Relaxed structures from a DFT study of gaseous ScI2(OH); name: hydroxodiiodoscandium

They can include metastable forms and fragments. An ion may have rearranged or come apart. Learned potentials proposed many of the starting structures.

The neutral form of ScI2(OH) (1 H, 2 I, 1 O and 1 Sc atoms, singlet), relaxed in ωB97X-D3(BJ):
5
pbc="F F F"
Sc 0.377 -0.075 -0.133
I 1.227 -2.565 -0.289
I 1.925 1.962 -0.763
O -1.321 0.25 0.441
H -2.208 0.428 0.745

The cation of ScI2(OH) (1 H, 2 I, 1 O and 1 Sc atoms, charge +1, doublet), relaxed in ωB97X-D3(BJ):
5
pbc="F F F"
Sc 0.33 0.207 0.609
I 1.557 -2.015 -0.24
I 1.945 0.939 -1.399
O -1.442 0.409 0.591
H -2.39 0.46 0.439

The anion of ScI2(OH) (1 H, 2 I, 1 O and 1 Sc atoms, charge -1, doublet), relaxed in ωB97X-D3(BJ):
5
pbc="F F F"
Sc -0.062 -0.406 -0.045
I -2.408 -1.518 0.925
I 1.855 -1.944 -1.325
O 0.239 1.466 0.167
H 0.376 2.401 0.278

The neutral form of ScI(OH) (1 H, 1 I, 1 O and 1 Sc atoms, doublet), relaxed in ωB97X-D3(BJ):
4
pbc="F F F"
Sc 0.377 -0.29 -0.627
I -1.517 -0.905 -2.401
O 0.618 0.41 1.078
H 0.522 0.786 1.95

The cation of ScI(OH) (1 H, 1 I, 1 O and 1 Sc atoms, charge +1, singlet), relaxed in ωB97X-D3(BJ):
4
pbc="F F F"
Sc 0.59 -0.068 -0.82
I -1.561 -0.903 -1.88
O 0.608 0.393 0.894
H 0.362 0.577 1.806

The anion of ScI(OH) (1 H, 1 I, 1 O and 1 Sc atoms, charge -1, singlet), relaxed in ωB97X-D3(BJ):
4
pbc="F F F"
Sc 0.113 -0.377 -0.477
I -1.456 -0.891 -2.682
O 0.613 0.401 1.169
H 0.73 0.867 1.989
